Relaxed surfaces of ClKAs4O6 (Fmm2)

Miller indices refer to the conventional cell with roughly a = 5.3 Å, b = 20.1 Å, c = 9.1 Å. A slab's termination, or an adsorbate's site, needn't be the most stable one. Unless it was free, the lattice is the bulk crystal's, which may come from another functional.

A (010) slab (4 As, 1 Cl, 1 K and 6 O atoms), relaxed in r2SCAN+rVV10 with the first 5 atoms held:
12
Lattice="5.2825 0 0 -2.6413 4.6387 0 0 0 23.6078" pbc="T T F"
O 2.641 0.012 10.516
O 1.328 2.314 10.59
O 3.955 2.314 10.59
As 2.641 1.51 11.512
As 0 3.131 11.477
K 2.641 1.552 7.807
Cl 2.641 4.627 7.886
As 0 1.526 14.839
As 2.641 3.147 14.839
O -1.321 2.336 15.717
O 1.321 2.336 15.717
O 0 0.017 15.794

A (010) slab (4 As, 1 Cl, 1 K and 6 O atoms), relaxed in r2SCAN+rVV10:
12
Lattice="5.2825 0 0 -2.6413 4.6387 0 0 0 23.024" pbc="T T F"
As 2.641 1.537 7.822
As 0 3.106 7.856
O 1.328 2.315 8.742
O 3.954 2.315 8.742
O 2.641 0.012 8.753
K 2.641 1.547 11.512
Cl 2.641 4.623 11.512
O 2.641 0.012 14.271
O 1.328 2.315 14.282
O 3.954 2.315 14.282
As 2.641 1.537 15.202
As 0 3.106 15.168

A (010) slab (8 As, 2 Cl, 2 K and 12 O atoms), relaxed in r2SCAN+rVV10 with the first 14 atoms held:
24
Lattice="5.2825 0 0 -2.6413 4.6387 0 0 0 33.8076" pbc="T T F"
K 2.641 1.551 11.512
Cl 2.641 4.627 11.512
O 2.641 0.012 14.248
O 1.328 2.314 14.322
O 3.955 2.314 14.322
As 2.641 1.51 15.244
As 0 3.131 15.209
As 0 1.51 18.564
As 2.641 3.131 18.599
O -1.313 2.314 19.485
O 1.313 2.314 19.485
O 0 0.012 19.56
K 0 1.551 22.296
Cl 0 4.627 22.296
As 2.641 1.537 7.822
As 0 3.106 7.856
O 1.328 2.315 8.742
O 3.954 2.315 8.742
O 2.641 0.012 8.753
O 0 0.012 25.055
O -1.313 2.315 25.065
O 1.313 2.315 25.065
As 0 1.537 25.986
As 2.641 3.106 25.951
